Relaxed structures: Pm-3m PaIr3(100) on Pm-3m SrTiO3(100)

1 cell of PaIr3(100) on 1 of SrTiO3(100), with [001] along [010]; the film is strained by −3.6% and −3.6% in the plane and +3.2% along its normal. The learned potential PET-MAD placed the film on the substrate, for up to three pairs of terminations. DFT then relaxed up to 6 Å on each side of the interface, with the rest of the substrate held and the rest of the film rigid, and the same atoms of each slab alone.

The interface (9 Ir, 15 O, 3 Pa, 5 Sr and 5 Ti atoms), relaxed in r2SCAN+rVV10:
37
Lattice="3.902 0 0 0 3.902 0 0 0 44.8" pbc="T T F"
O 1.948 1.948 7.223
Sr 0.004 0.002 7.432
Ti 1.952 1.952 9.124
O 3.901 1.949 9.169
O 1.95 3.9 9.168
O 1.95 1.949 11.135
Sr 0.002 0.001 11.177
O 1.951 0 13.07
O 0 1.951 13.07
Ti 1.951 1.951 13.07
Sr 0 0 15.021
O 1.951 1.951 15.021
O 1.951 0 16.972
O 0 1.951 16.972
Ti 1.951 1.951 16.972
Sr 0 0 18.923
O 1.951 1.951 18.923
O 0.002 1.95 20.877
Ti 1.947 1.952 20.877
O 1.952 3.901 20.877
Sr 3.9 0 22.784
O 1.954 1.949 22.822
O 0.003 1.943 24.814
Ti 1.951 1.949 24.82
O 1.955 3.898 24.814
Pa 0.001 0.002 26.821
Ir 1.954 1.951 27.431
Ir 1.954 0 29.288
Ir 0.003 1.951 29.288
Pa 0.003 0 31.345
Ir 1.954 1.951 31.39
Ir 0.004 1.95 33.445
Ir 1.955 3.901 33.444
Ir 1.956 1.946 35.508
Pa 0.002 3.897 35.607
Ir 0.011 1.95 37.548
Ir 1.956 3.893 37.55

The strained slab of Pm-3m PaIr3(100) alone (9 Ir and 3 Pa atoms), relaxed in r2SCAN+rVV10:
12
Lattice="3.902 0 0 0 3.902 0 0 0 24" pbc="T T F"
Pa 0.014 3.891 6.781
Ir 1.964 1.94 7.058
Ir 0.013 1.94 9.028
Ir 1.965 3.891 9.028
Ir 1.965 1.94 11.108
Pa 0.013 3.891 11.081
Ir 0.014 1.94 13.169
Ir 1.965 3.891 13.168
Ir 1.966 1.935 15.232
Pa 0.012 3.887 15.331
Ir 0.021 1.94 17.272
Ir 1.966 3.883 17.274

The interface (9 Ir, 15 O, 3 Pa, 5 Sr and 5 Ti atoms), relaxed in r2SCAN+rVV10:
37
Lattice="3.902 0 0 0 3.902 0 0 0 44.8" pbc="T T F"
O 1.989 0.035 7.098
O 0.046 1.979 7.104
Ti 1.89 1.905 7.192
Sr 3.867 3.886 8.932
O 1.97 1.957 9.032
O 1.979 0.001 10.983
Ti 1.908 1.948 11
O 0.022 1.952 10.982
Sr 0 0 12.922
O 1.951 1.951 12.922
O 1.951 0 14.873
O 0 1.951 14.873
Ti 1.951 1.951 14.873
Sr 0 0 16.824
O 1.951 1.951 16.824
O 1.951 0 18.775
O 0 1.951 18.775
Ti 1.951 1.951 18.775
Sr 0 0 20.688
O 1.952 1.952 20.74
O 1.953 0.001 22.676
O 0.002 1.952 22.676
Ti 1.951 1.952 22.677
Sr 0.001 0.001 24.405
O 1.953 1.953 24.725
Pa 1.954 1.954 27.062
Ir 0.003 0.003 27.478
Ir 1.954 0.004 29.427
Ir 0.003 1.954 29.427
Ir 0.004 0.004 31.511
Pa 1.954 1.954 31.467
Ir 1.955 0.003 33.566
Ir 0.004 1.955 33.565
Ir 0.005 3.901 35.63
Pa 1.953 1.95 35.728
Ir 1.962 0.003 37.669
Ir 0.005 1.946 37.671

The interface (9 Ir, 15 O, 3 Pa, 5 Sr and 5 Ti atoms), relaxed in r2SCAN+rVV10:
37
Lattice="3.902 0 0 0 3.902 0 0 0 43.2" pbc="T T F"
O 1.948 1.948 6.517
Sr 0.004 0.002 6.726
Ti 1.952 1.952 8.418
O 3.901 1.949 8.463
O 1.95 3.9 8.462
O 1.95 1.949 10.429
Sr 0.002 0.001 10.471
O 1.951 0 12.364
O 0 1.951 12.364
Ti 1.951 1.951 12.364
Sr 0 0 14.315
O 1.951 1.951 14.315
O 1.951 0 16.266
O 0 1.951 16.266
Ti 1.951 1.951 16.266
Sr 0 0 18.217
O 1.951 1.951 18.217
O 1.952 0.001 20.164
O 0.001 1.952 20.164
Ti 1.948 1.951 20.166
Sr 3.9 0 22.093
O 1.951 1.952 22.109
O 1.95 0.001 23.991
O 3.901 1.952 23.991
Ti 1.95 1.952 24.068
Ir 1.95 0.002 26.074
Ir 3.901 1.952 26.074
Pa 3.901 0.001 28.079
Ir 1.95 1.952 28.092
Ir 1.95 0.001 30.196
Ir 3.901 1.952 30.196
Pa 3.9 0.001 32.268
Ir 1.951 1.954 32.26
Ir 1.95 0.003 34.37
Ir 0.001 1.952 34.37
Ir 1.952 1.949 36.336
Pa 0.001 3.901 36.617

The strained slab of Pm-3m PaIr3(100) alone (9 Ir and 3 Pa atoms), relaxed in r2SCAN+rVV10:
12
Lattice="3.902 0 0 0 3.902 0 0 0 24" pbc="T T F"
Ir 1.949 0.009 6.729
Ir 3.9 1.959 6.729
Pa 3.9 0.008 8.694
Ir 1.949 1.959 8.804
Ir 1.949 0.009 10.84
Ir 3.9 1.959 10.841
Pa 3.898 0.008 12.925
Ir 1.949 1.961 12.917
Ir 1.949 0.01 15.027
Ir 3.901 1.959 15.026
Ir 1.95 1.956 16.992
Pa 3.901 0.006 17.274
